Relaxed structures from a DFT study of an adlayer of NH on Si-terminated IrSi(011) (axes b < a < c)

They can include metastable forms and reference structures, such as a clean host or a free molecule. Learned potentials proposed many of the starting structures, and made any amorphous part.

A slab (H22Ir48N22Si48), relaxed in rev-vdW-DF2 with the first 48 atoms held:
140
Lattice="13.176 0 0 -5.5698 11.9409 0 0 0 25" pbc="T T F"
Si 6.923 2.416 6
Si -0.296 2.818 6
Si 2.237 5.401 6
Si 8.194 5.803 6
Si -2.449 8.386 6
Si 3.507 8.788 6
Si 6.04 11.371 6
Si -1.179 11.774 6
Ir 0.398 0.6 6.788
Ir 4.62 2.107 6.788
Ir 8.888 3.585 6.788
Ir -0.066 5.092 6.788
Ir 4.201 6.571 6.788
Ir 8.423 8.078 6.788
Ir -0.485 9.556 6.788
Ir 3.737 11.063 6.788
Ir 6.696 0.194 7.05
Ir 10.963 1.672 7.05
Ir 2.009 3.179 7.05
Ir 6.277 4.657 7.05
Ir -2.677 6.164 7.05
Ir 1.59 7.643 7.05
Ir 5.812 9.15 7.05
Ir -3.096 10.628 7.05
Si 2.703 0.961 7.837
Si 8.66 1.364 7.837
Si 11.193 3.947 7.837
Si 3.973 4.349 7.837
Si 6.506 6.932 7.837
Si -0.713 7.334 7.837
Si 1.82 9.917 7.837
Si 7.777 10.319 7.837
Si 12.434 0.724 8.916
Si 5.215 1.126 8.916
Si 7.747 3.709 8.916
Si 0.528 4.111 8.916
Si 3.061 6.694 8.916
Si 9.018 7.096 8.916
Si -1.625 9.68 8.916
Si 4.331 10.082 8.916
Ir 10.131 0.415 9.704
Ir 1.222 1.894 9.704
Ir 5.444 3.401 9.704
Ir 9.712 4.879 9.704
Ir 0.758 6.386 9.704
Ir 5.025 7.864 9.704
Ir -3.929 9.371 9.704
Ir 0.339 10.849 9.704
Ir 7.505 1.488 9.934
Ir 11.788 2.967 9.936
Ir 2.843 4.499 9.911
Ir -2.29 11.872 9.902
Ir 7.074 5.926 10.007
Ir 2.418 8.938 10.007
Ir 6.627 10.432 9.986
Ir -1.843 7.477 10.056
Si 3.51 2.225 10.608
Si 9.461 2.69 10.627
Si -1.163 5.247 10.719
Si -4.582 11.624 10.692
Si 7.332 8.207 10.762
Si 0.176 8.593 10.787
Si 2.656 11.178 10.833
Si 4.918 5.466 10.928
Si -0.018 1.873 11.732
Si 3.748 7.717 11.749
Si -0.932 10.774 11.678
Si 8.429 4.882 11.789
Si 1.284 5.309 11.763
Si -3.462 8.194 11.807
Si 5.06 11.227 11.836
Si 5.734 2.57 11.925
Ir 1.969 3.003 12.201
Ir 6.616 0.14 12.319
Ir 10.658 1.552 12.315
Ir 5.734 9.003 12.397
Ir -3.293 10.512 12.413
Ir -2.7 5.931 12.455
Ir 8.117 2.689 12.591
Ir 1.474 7.511 12.574
Ir 7.32 11.716 12.615
Ir 3.953 1.029 12.673
Ir -0.605 4.015 12.653
Ir 7.812 7.033 12.803
Ir -1.118 8.684 12.793
Ir 3.573 5.493 12.856
Ir 3.253 10.009 13.089
Ir 6.19 4.448 13.35
N 11.203 2.92 13.744
N 7.713 0.988 13.796
N -1.518 6.938 13.83
N 2.683 3.817 13.904
N 6.859 10.032 13.903
Si 0.039 6.177 14.046
Si 8.502 9.529 14.02
N -0.317 11.884 13.986
N 4.553 8.627 14.116
Si 0.165 10.21 14.124
Si 9.431 0.791 14.205
Si 4.77 6.905 14.242
Si 2.127 0.506 14.346
N 0.414 0.774 14.318
H 0.255 1.788 14.265
N 6.406 6.344 14.292
Si 3.814 2.589 14.435
Si 9.614 3.521 14.425
N 7.789 3.7 14.397
H 11.72 2.447 14.497
H 1.908 4.142 14.515
N 10.062 5.159 14.452
N 8.713 7.906 14.524
H 7.146 1.268 14.605
N 0.037 4.557 14.586
H -2.143 7.116 14.627
N 1.774 10.057 14.604
H 6.255 10.463 14.621
N -3.457 10.68 14.63
N 1.256 7.176 14.688
N 4.191 11.118 14.691
H 5.535 0.519 14.791
H 9.348 5.799 14.813
N 5.304 3.319 14.912
H 4.929 9.199 14.887
N -1.112 9.355 14.885
H -2.559 10.195 14.958
H 7.309 3.056 15.051
N 3.731 5.928 15.124
H 0.962 8.056 15.108
H -0.763 4.41 15.218
H 6.84 6.225 15.215
H 2.797 6.38 15.264
H 8.122 7.712 15.344
H 2.038 9.354 15.297
N 2.968 1.491 15.527
N 9.508 2.05 15.465
H -0.913 8.543 15.476
H 3.547 10.912 15.473
H 5.088 4.038 15.623
H 10.19 1.921 16.216
H 2.558 1.754 16.427

A slab (H22Ir48N22Si48), relaxed in rev-vdW-DF2 with the first 48 atoms held:
140
Lattice="13.176 0 0 -5.5698 11.9409 0 0 0 25" pbc="T T F"
Si 6.923 2.416 6
Si -0.296 2.818 6
Si 2.237 5.401 6
Si 8.194 5.803 6
Si -2.449 8.386 6
Si 3.507 8.788 6
Si 6.04 11.371 6
Si -1.179 11.774 6
Ir 0.398 0.6 6.788
Ir 4.62 2.107 6.788
Ir 8.888 3.585 6.788
Ir -0.066 5.092 6.788
Ir 4.201 6.571 6.788
Ir 8.423 8.078 6.788
Ir -0.485 9.556 6.788
Ir 3.737 11.063 6.788
Ir 6.696 0.194 7.05
Ir 10.963 1.672 7.05
Ir 2.009 3.179 7.05
Ir 6.277 4.657 7.05
Ir -2.677 6.164 7.05
Ir 1.59 7.643 7.05
Ir 5.812 9.15 7.05
Ir -3.096 10.628 7.05
Si 2.703 0.961 7.837
Si 8.66 1.364 7.837
Si 11.193 3.947 7.837
Si 3.973 4.349 7.837
Si 6.506 6.932 7.837
Si -0.713 7.334 7.837
Si 1.82 9.917 7.837
Si 7.777 10.319 7.837
Si 12.434 0.724 8.916
Si 5.215 1.126 8.916
Si 7.747 3.709 8.916
Si 0.528 4.111 8.916
Si 3.061 6.694 8.916
Si 9.018 7.096 8.916
Si -1.625 9.68 8.916
Si 4.331 10.082 8.916
Ir 10.131 0.415 9.704
Ir 1.222 1.894 9.704
Ir 5.444 3.401 9.704
Ir 9.712 4.879 9.704
Ir 0.758 6.386 9.704
Ir 5.025 7.864 9.704
Ir -3.929 9.371 9.704
Ir 0.339 10.849 9.704
Ir 7.506 1.518 9.928
Ir -2.263 11.889 9.902
Ir 11.763 2.958 9.974
Ir 2.825 4.493 10.024
Ir 7.089 5.937 10.04
Ir 2.41 8.911 10.026
Ir 6.655 10.429 9.968
Ir -1.84 7.492 10.101
Si 3.481 2.271 10.619
Si 9.485 2.676 10.639
Si -1.169 5.27 10.743
Si 2.636 11.247 10.669
Si -4.549 11.614 10.697
Si 7.349 8.206 10.83
Si 4.882 5.56 10.878
Si 0.195 8.575 10.877
Si -0.207 1.815 11.712
Si -0.882 10.812 11.74
Si 5.143 11.105 11.715
Si 8.454 4.927 11.831
Si 1.21 5.322 11.819
Si 3.832 7.768 11.81
Si 5.735 2.593 11.879
Si -3.4 8.271 11.882
Ir 6.632 0.22 12.288
Ir 10.603 1.395 12.312
Ir 1.81 2.84 12.282
Ir -3.236 10.583 12.411
Ir 8.055 2.615 12.51
Ir -2.708 5.94 12.529
Ir 5.748 8.961 12.544
Ir 4.005 1.133 12.637
Ir 3.2 10.119 12.577
Ir -0.695 4.011 12.67
Ir 3.479 5.581 12.733
Ir 7.322 11.615 12.657
Ir -1.116 8.759 12.812
Ir 7.891 7.155 12.887
Ir 1.528 7.694 12.902
Ir 6.222 4.562 13.143
N 0.89 1.294 13.659
N 4.063 11.776 13.652
N 11.114 2.759 13.796
N 2.614 3.956 13.855
N -1.587 7.026 13.945
N 5.332 0.281 14.005
N 1.787 9.451 13.957
Si -0.049 6.219 14.127
Si 5.059 7.279 14.223
Si 8.447 9.977 14.246
Si 2.402 0.633 14.291
N 7.701 3.686 14.274
N 6.506 6.318 14.255
H 4.747 11.417 14.332
Si 8.304 0.757 14.357
H 0.293 1.732 14.373
Si 3.815 2.799 14.352
Si 9.516 3.387 14.367
Si 0.592 10.704 14.438
H 1.839 4.216 14.493
N 10.004 5.044 14.463
N 8.52 8.27 14.515
H 11.575 2.26 14.57
N -0.084 4.564 14.578
N -3.225 10.847 14.607
H 5.662 1 14.661
N 3.831 6.259 14.723
N 5.23 8.922 14.651
N -0.801 9.68 14.748
N 5.261 3.618 14.777
H 9.256 5.644 14.833
H -2.202 7.179 14.754
H 2.37 9.203 14.778
N 7.258 11.076 14.808
H 7.097 3.123 14.901
N 1.185 7.09 14.918
H -2.28 10.378 14.871
H 2.915 6.606 15.065
H 6.332 10.777 15.109
H -0.9 4.403 15.188
H 6.898 6.072 15.175
H 6.082 9.107 15.193
H 7.994 7.975 15.349
N 9.165 1.928 15.405
H 4.999 4.413 15.388
H 0.943 7.938 15.436
H -0.656 8.893 15.389
N 1.755 11.661 15.42
N 3.059 1.687 15.503
H 8.741 2.074 16.325
H 2.209 11.304 16.264
H 2.604 1.956 16.377

A slab (H22Ir48N22Si48), relaxed in rev-vdW-DF2 with the first 48 atoms held:
140
Lattice="13.176 0 0 -5.5698 11.9409 0 0 0 25" pbc="T T F"
Si 6.923 2.416 6
Si -0.296 2.818 6
Si 2.237 5.401 6
Si 8.194 5.803 6
Si -2.449 8.386 6
Si 3.507 8.788 6
Si 6.04 11.371 6
Si -1.179 11.774 6
Ir 0.398 0.6 6.788
Ir 4.62 2.107 6.788
Ir 8.888 3.585 6.788
Ir -0.066 5.092 6.788
Ir 4.201 6.571 6.788
Ir 8.423 8.078 6.788
Ir -0.485 9.556 6.788
Ir 3.737 11.063 6.788
Ir 6.696 0.194 7.05
Ir 10.963 1.672 7.05
Ir 2.009 3.179 7.05
Ir 6.277 4.657 7.05
Ir -2.677 6.164 7.05
Ir 1.59 7.643 7.05
Ir 5.812 9.15 7.05
Ir -3.096 10.628 7.05
Si 2.703 0.961 7.837
Si 8.66 1.364 7.837
Si 11.193 3.947 7.837
Si 3.973 4.349 7.837
Si 6.506 6.932 7.837
Si -0.713 7.334 7.837
Si 1.82 9.917 7.837
Si 7.777 10.319 7.837
Si 12.434 0.724 8.916
Si 5.215 1.126 8.916
Si 7.747 3.709 8.916
Si 0.528 4.111 8.916
Si 3.061 6.694 8.916
Si 9.018 7.096 8.916
Si -1.625 9.68 8.916
Si 4.331 10.082 8.916
Ir 10.131 0.415 9.704
Ir 1.222 1.894 9.704
Ir 5.444 3.401 9.704
Ir 9.712 4.879 9.704
Ir 0.758 6.386 9.704
Ir 5.025 7.864 9.704
Ir -3.929 9.371 9.704
Ir 0.339 10.849 9.704
Ir 7.51 1.511 9.927
Ir 2.837 4.526 9.89
Ir -2.28 11.885 9.919
Ir 11.776 2.96 9.991
Ir 6.662 10.423 9.967
Ir 7.07 5.93 10.057
Ir -1.834 7.48 10.093
Ir 2.416 8.926 10.076
Si 3.463 2.27 10.587
Si 9.477 2.681 10.638
Si -4.565 11.643 10.694
Si -1.165 5.252 10.75
Si 7.375 8.196 10.789
Si 2.628 11.237 10.785
Si 0.18 8.591 10.867
Si 4.888 5.44 10.982
Si -0.91 10.825 11.735
Si 5.174 11.176 11.688
Si -0.031 1.899 11.762
Si 8.427 4.905 11.828
Si 1.192 5.447 11.84
Si 3.794 7.721 11.75
Si -3.381 8.217 11.836
Si 5.65 2.581 11.923
Ir 1.908 3.128 12.176
Ir 6.563 0.292 12.263
Ir 10.594 1.449 12.311
Ir 5.825 9.013 12.435
Ir -3.272 10.562 12.424
Ir 8.017 2.632 12.524
Ir -2.714 5.9 12.515
Ir 7.343 11.733 12.616
Ir 3.854 1.099 12.653
Ir -0.685 4.007 12.713
Ir 3.35 10.01 12.724
Ir -1.13 8.762 12.813
Ir 3.499 5.619 12.91
Ir 7.886 7.076 12.86
Ir 1.491 7.679 12.925
Ir 6.105 4.512 13.239
N 4.092 11.835 13.676
N 11.09 2.791 13.796
N 1.678 9.544 13.841
N 2.555 3.944 13.914
N -1.622 7.039 13.937
N 6.981 10.038 13.923
N 5.257 0.305 13.975
Si 8.625 9.504 14.041
Si -0.075 6.282 14.181
N 4.608 8.749 14.179
N 0.373 0.766 14.344
Si 8.278 0.787 14.346
H 0.186 1.777 14.312
N 7.641 3.682 14.315
N 6.41 6.389 14.256
Si 4.791 7.022 14.27
Si 2.092 0.543 14.361
Si 3.676 2.695 14.391
Si 9.474 3.397 14.369
Si 0.495 10.748 14.444
H 4.798 11.633 14.399
H 1.763 4.24 14.517
N 9.983 5.038 14.454
H 5.578 1.038 14.623
H 11.556 2.29 14.567
N -0.107 4.622 14.603
N 8.797 7.897 14.608
H -2.31 7.219 14.685
H 2.172 9.265 14.71
N -3.39 10.719 14.652
N 5.178 3.442 14.821
H 9.281 5.681 14.832
N -0.854 9.693 14.778
H 6.505 10.348 14.777
H 7.072 3.077 14.935
H -2.421 10.337 14.926
N 1.168 7.155 14.972
H 4.994 9.267 14.979
H -0.917 4.447 15.217
N 3.785 6.03 15.176
H 6.826 6.184 15.174
N 9.152 1.936 15.414
H 2.852 6.431 15.404
H 8.182 7.721 15.415
H -0.712 8.91 15.424
N 1.706 11.689 15.389
N 2.886 1.593 15.516
H 4.949 4.195 15.496
H 0.915 8.014 15.47
H 8.731 2.092 16.333
H 2.063 11.424 16.309
H 2.458 1.869 16.403

A slab (H23Ir48N23Si48), relaxed in rev-vdW-DF2 with the first 48 atoms held:
142
Lattice="13.176 0 0 -5.5698 11.9409 0 0 0 25" pbc="T T F"
Si 6.923 2.416 6
Si -0.296 2.818 6
Si 2.237 5.401 6
Si 8.194 5.803 6
Si -2.449 8.386 6
Si 3.507 8.788 6
Si 6.04 11.371 6
Si -1.179 11.774 6
Ir 0.398 0.6 6.788
Ir 4.62 2.107 6.788
Ir 8.888 3.585 6.788
Ir -0.066 5.092 6.788
Ir 4.201 6.571 6.788
Ir 8.423 8.078 6.788
Ir -0.485 9.556 6.788
Ir 3.737 11.063 6.788
Ir 6.696 0.194 7.05
Ir 10.963 1.672 7.05
Ir 2.009 3.179 7.05
Ir 6.277 4.657 7.05
Ir -2.677 6.164 7.05
Ir 1.59 7.643 7.05
Ir 5.812 9.15 7.05
Ir -3.096 10.628 7.05
Si 2.703 0.961 7.837
Si 8.66 1.364 7.837
Si 11.193 3.947 7.837
Si 3.973 4.349 7.837
Si 6.506 6.932 7.837
Si -0.713 7.334 7.837
Si 1.82 9.917 7.837
Si 7.777 10.319 7.837
Si 12.434 0.724 8.916
Si 5.215 1.126 8.916
Si 7.747 3.709 8.916
Si 0.528 4.111 8.916
Si 3.061 6.694 8.916
Si 9.018 7.096 8.916
Si -1.625 9.68 8.916
Si 4.331 10.082 8.916
Ir 10.131 0.415 9.704
Ir 1.222 1.894 9.704
Ir 5.444 3.401 9.704
Ir 9.712 4.879 9.704
Ir 0.758 6.386 9.704
Ir 5.025 7.864 9.704
Ir -3.929 9.371 9.704
Ir 0.339 10.849 9.704
Ir 2.81 4.453 9.932
Ir -1.874 7.442 9.939
Ir -2.278 11.854 9.865
Ir 11.774 2.983 10.03
Ir 7.081 5.937 10.039
Ir 2.46 8.974 10.003
Ir 6.627 10.46 9.985
Ir 7.536 1.508 10.077
Si 3.503 2.259 10.595
Si 0.136 8.603 10.648
Si -4.518 11.622 10.655
Si -1.203 5.265 10.782
Si 4.782 5.616 10.776
Si 7.243 8.263 10.793
Si 2.63 11.253 10.776
Si 9.534 2.643 10.85
Si -0.091 1.87 11.723
Si 1.207 5.134 11.723
Si -3.539 8.189 11.727
Si 5.948 2.2 11.841
Si 8.42 4.856 11.801
Si -0.762 10.724 11.818
Si 5.066 11.37 11.801
Si 4.039 7.86 11.869
Ir 1.557 7.464 12.242
Ir 1.92 2.857 12.325
Ir 4.041 0.99 12.417
Ir -3.108 10.506 12.358
Ir 6.016 4.457 12.525
Ir -2.713 6.052 12.495
Ir 7.422 11.631 12.565
Ir 1.084 11.884 12.614
Ir 7.828 7.127 12.736
Ir -1.146 8.54 12.683
Ir 5.922 9.218 12.669
Ir 3.241 10.105 12.735
Ir 10.945 1.639 12.752
Ir 8.195 2.632 12.8
Ir -0.618 4.063 12.763
Ir 3.49 5.586 12.812
N 0.991 1.2 13.662
N -1.24 6.8 13.745
N 1.967 8.833 13.691
N 7.913 0.899 13.94
N 10.998 3.324 13.944
N 3 3.791 13.861
N 6.485 5.906 13.941
N 1.89 6.302 13.989
N -2.602 9.286 14.039
N 7.118 10.216 14.057
Si 9.418 0.035 14.169
Si 4.155 2.482 14.179
Si 9.515 4.172 14.236
Si 2.357 0.254 14.314
H 0.38 1.641 14.366
N 5.599 3.407 14.425
N 5.26 8.255 14.385
H 2.585 8.428 14.407
Si 0.37 9.185 14.352
Si -4.401 9.573 14.418
Si 4.917 6.582 14.529
N 9.836 5.756 14.551
Si 0.221 6.264 14.583
H -1.855 6.99 14.562
N 0.485 10.892 14.567
N 10.879 0.751 14.65
H 2.485 4.124 14.683
H 7.046 5.488 14.696
N 8.248 7.932 14.664
H -2.117 9.88 14.724
H 7.411 1.161 14.798
H 11.517 3.211 14.835
H 9.184 6.533 14.834
H 2.446 6.74 14.758
H 6.564 10.613 14.834
N 8.394 3.152 14.933
N -0.125 4.604 14.855
H 4.677 8.934 14.903
N 3.521 10.463 14.87
H -0.302 11.422 14.96
H 5.322 4.163 15.087
H 7.29 7.968 15.054
H 7.417 3.411 15.152
H 0.709 4.086 15.154
H 2.548 10.473 15.222
N 3.367 1.348 15.288
H 10.752 1.471 15.373
N -3.869 10.964 15.417
N 0.247 7.816 15.525
N 4.15 6.023 15.895
H 3.423 1.302 16.308
H -4.379 11.265 16.25
H 0.825 7.869 16.369
H 4.453 6.378 16.808

A slab (H23Ir48N23Si48), relaxed in rev-vdW-DF2 with the first 48 atoms held:
142
Lattice="13.176 0 0 -5.5698 11.9409 0 0 0 25" pbc="T T F"
Si 6.923 2.416 6
Si -0.296 2.818 6
Si 2.237 5.401 6
Si 8.194 5.803 6
Si -2.449 8.386 6
Si 3.507 8.788 6
Si 6.04 11.371 6
Si -1.179 11.774 6
Ir 0.398 0.6 6.788
Ir 4.62 2.107 6.788
Ir 8.888 3.585 6.788
Ir -0.066 5.092 6.788
Ir 4.201 6.571 6.788
Ir 8.423 8.078 6.788
Ir -0.485 9.556 6.788
Ir 3.737 11.063 6.788
Ir 6.696 0.194 7.05
Ir 10.963 1.672 7.05
Ir 2.009 3.179 7.05
Ir 6.277 4.657 7.05
Ir -2.677 6.164 7.05
Ir 1.59 7.643 7.05
Ir 5.812 9.15 7.05
Ir -3.096 10.628 7.05
Si 2.703 0.961 7.837
Si 8.66 1.364 7.837
Si 11.193 3.947 7.837
Si 3.973 4.349 7.837
Si 6.506 6.932 7.837
Si -0.713 7.334 7.837
Si 1.82 9.917 7.837
Si 7.777 10.319 7.837
Si 12.434 0.724 8.916
Si 5.215 1.126 8.916
Si 7.747 3.709 8.916
Si 0.528 4.111 8.916
Si 3.061 6.694 8.916
Si 9.018 7.096 8.916
Si -1.625 9.68 8.916
Si 4.331 10.082 8.916
Ir 10.131 0.415 9.704
Ir 1.222 1.894 9.704
Ir 5.444 3.401 9.704
Ir 9.712 4.879 9.704
Ir 0.758 6.386 9.704
Ir 5.025 7.864 9.704
Ir -3.929 9.371 9.704
Ir 0.339 10.849 9.704
Ir 2.8 4.432 9.912
Ir -1.87 7.445 9.948
Ir 6.629 10.459 9.88
Ir -2.301 11.839 9.872
Ir 11.762 2.976 10.048
Ir 7.076 5.918 10.032
Ir 2.45 8.965 9.979
Ir 7.535 1.511 10.096
Si 3.507 2.243 10.596
Si 7.307 8.241 10.683
Si 0.139 8.6 10.662
Si 2.642 11.251 10.735
Si -4.571 11.627 10.7
Si -1.212 5.265 10.795
Si 4.771 5.607 10.764
Si 9.533 2.628 10.857
Si -0.118 1.865 11.719
Si 1.193 5.106 11.712
Si -3.535 8.197 11.728
Si 8.432 4.86 11.792
Si -0.772 10.728 11.813
Si 5.091 11.494 11.803
Si 5.957 2.157 11.868
Si 3.984 7.814 11.927
Ir 1.589 7.448 12.24
Ir 1.909 2.8 12.332
Ir 4.029 0.967 12.422
Ir 6.041 9.308 12.39
Ir -3.141 10.5 12.398
Ir 6.008 4.407 12.482
Ir -2.705 6.077 12.524
Ir 3.303 10.097 12.638
Ir 1.103 11.86 12.602
Ir 7.823 7.122 12.688
Ir -1.156 8.554 12.697
Ir 7.425 11.696 12.67
Ir 8.225 2.661 12.837
Ir -0.622 4.051 12.786
Ir 3.412 5.418 12.767
Ir 10.964 1.656 12.952
N 4.914 8.007 13.55
N 1.051 1.25 13.707
N -1.185 6.803 13.741
N 2.001 8.878 13.668
N 2.963 3.688 13.882
N 6.556 5.824 13.942
N 7.936 0.896 13.97
N 11.005 3.413 13.992
N 1.945 6.298 13.99
N 6.978 10.16 14.039
N -2.626 9.265 14.062
Si 9.517 0.179 14.194
Si 4.168 2.429 14.22
Si 9.533 4.281 14.198
Si 2.358 0.225 14.35
H 4.58 8.675 14.277
Si 0.402 9.211 14.332
H 0.476 1.748 14.402
N 5.512 3.455 14.396
Si 4.948 6.399 14.368
H 2.583 8.455 14.405
Si 8.692 9.596 14.361
N 9.862 5.846 14.599
Si 0.278 6.286 14.585
H -1.812 6.95 14.564
N 8.22 7.931 14.614
N 3.876 10.474 14.629
N 0.513 10.917 14.558
H 2.394 4.003 14.674
H 7.067 5.324 14.682
H 2.546 6.766 14.719
H 7.364 1.049 14.811
H 6.419 3.243 14.837
H 9.181 6.625 14.83
H -2.154 9.844 14.767
H 6.312 10.284 14.816
H 11.424 3.215 14.917
N 8.291 3.356 14.894
N -0.1 4.64 14.87
H -0.309 11.426 14.909
N 10.707 1.093 15.022
H 7.304 7.889 15.082
H 0.688 4.083 15.219
H 3.061 10.297 15.235
H 11.476 0.478 15.324
N 3.421 1.27 15.334
N -3.95 10.95 15.411
H 8.684 2.59 15.46
N 0.308 7.842 15.511
N 4.251 6.801 15.814
H 0.91 7.906 16.338
H -4.398 11.206 16.293
H 3.459 1.233 16.355
H 4.212 6.129 16.582

A slab (H23Ir48N23Si48), relaxed in rev-vdW-DF2 with the first 48 atoms held:
142
Lattice="13.176 0 0 -5.5698 11.9409 0 0 0 25" pbc="T T F"
Si 6.923 2.416 6
Si -0.296 2.818 6
Si 2.237 5.401 6
Si 8.194 5.803 6
Si -2.449 8.386 6
Si 3.507 8.788 6
Si 6.04 11.371 6
Si -1.179 11.774 6
Ir 0.398 0.6 6.788
Ir 4.62 2.107 6.788
Ir 8.888 3.585 6.788
Ir -0.066 5.092 6.788
Ir 4.201 6.571 6.788
Ir 8.423 8.078 6.788
Ir -0.485 9.556 6.788
Ir 3.737 11.063 6.788
Ir 6.696 0.194 7.05
Ir 10.963 1.672 7.05
Ir 2.009 3.179 7.05
Ir 6.277 4.657 7.05
Ir -2.677 6.164 7.05
Ir 1.59 7.643 7.05
Ir 5.812 9.15 7.05
Ir -3.096 10.628 7.05
Si 2.703 0.961 7.837
Si 8.66 1.364 7.837
Si 11.193 3.947 7.837
Si 3.973 4.349 7.837
Si 6.506 6.932 7.837
Si -0.713 7.334 7.837
Si 1.82 9.917 7.837
Si 7.777 10.319 7.837
Si 12.434 0.724 8.916
Si 5.215 1.126 8.916
Si 7.747 3.709 8.916
Si 0.528 4.111 8.916
Si 3.061 6.694 8.916
Si 9.018 7.096 8.916
Si -1.625 9.68 8.916
Si 4.331 10.082 8.916
Ir 10.131 0.415 9.704
Ir 1.222 1.894 9.704
Ir 5.444 3.401 9.704
Ir 9.712 4.879 9.704
Ir 0.758 6.386 9.704
Ir 5.025 7.864 9.704
Ir -3.929 9.371 9.704
Ir 0.339 10.849 9.704
Ir 2.804 4.438 9.921
Ir -1.873 7.443 9.948
Ir 6.63 10.469 9.896
Ir -2.296 11.841 9.873
Ir 11.761 2.973 10.041
Ir 7.077 5.916 10.037
Ir 2.446 8.956 9.969
Ir 7.532 1.497 10.072
Si 3.499 2.249 10.598
Si 7.298 8.245 10.684
Si 0.137 8.597 10.662
Si 2.647 11.242 10.719
Si -4.559 11.63 10.683
Si 9.535 2.63 10.833
Si -1.222 5.265 10.791
Si 4.782 5.603 10.78
Si -0.13 1.869 11.722
Si 1.185 5.101 11.708
Si -3.542 8.188 11.727
Si 5.968 2.147 11.837
Si 8.426 4.839 11.796
Si -0.783 10.718 11.811
Si 5.068 11.506 11.82
Si 3.996 7.827 11.949
Ir 1.586 7.44 12.235
Ir 1.904 2.805 12.347
Ir 4.042 0.972 12.411
Ir 6.013 9.299 12.4
Ir -3.142 10.501 12.392
Ir 6.013 4.385 12.512
Ir -2.728 6.064 12.534
Ir 3.286 10.093 12.627
Ir 7.417 11.681 12.632
Ir 1.103 11.845 12.584
Ir 7.813 7.123 12.677
Ir -1.171 8.542 12.694
Ir 8.236 2.62 12.79
Ir -0.633 4.051 12.775
Ir 3.428 5.426 12.78
Ir 10.962 1.639 13.021
N 4.894 8.054 13.636
N 1.026 1.232 13.695
N -1.194 6.788 13.736
N 1.983 8.867 13.661
N 2.972 3.697 13.901
N 6.525 5.848 13.943
N 7.884 0.89 13.959
N 10.986 3.426 14.007
N 1.925 6.287 13.981
N 6.969 10.173 14.024
N -2.645 9.264 14.06
Si 9.483 0.219 14.25
Si 4.157 2.405 14.202
Si 9.504 4.281 14.229
Si 2.329 0.206 14.339
H 4.566 8.756 14.332
Si 0.385 9.195 14.33
H 0.43 1.694 14.398
N 5.601 3.329 14.434
Si 4.908 6.421 14.362
H 2.572 8.444 14.391
Si 8.673 9.597 14.359
N 0.504 10.898 14.548
N 9.857 5.848 14.628
Si 0.263 6.269 14.585
H -1.822 6.934 14.56
N 8.196 7.934 14.605
N 3.809 10.501 14.617
H 2.433 4.027 14.709
H 7.088 5.428 14.692
H 2.508 6.728 14.738
H 7.329 1.164 14.779
H 9.171 6.623 14.845
H -2.17 9.836 14.769
H 6.337 10.461 14.786
N 8.396 3.221 14.884
H 11.512 3.406 14.904
N -0.1 4.615 14.869
H -0.301 11.425 14.909
N 10.804 0.982 15.029
H 7.267 7.917 15.046
H 7.404 3.402 15.105
H 5.368 4.082 15.107
H 0.71 4.075 15.192
H 2.958 10.351 15.181
N 3.394 1.251 15.309
N -3.977 10.941 15.415
N 0.292 7.825 15.51
H 10.559 1.805 15.594
N 4.142 6.376 15.822
H -4.543 11.26 16.205
H 3.462 1.184 16.328
H 0.881 7.886 16.346
H 4.567 6.703 16.691
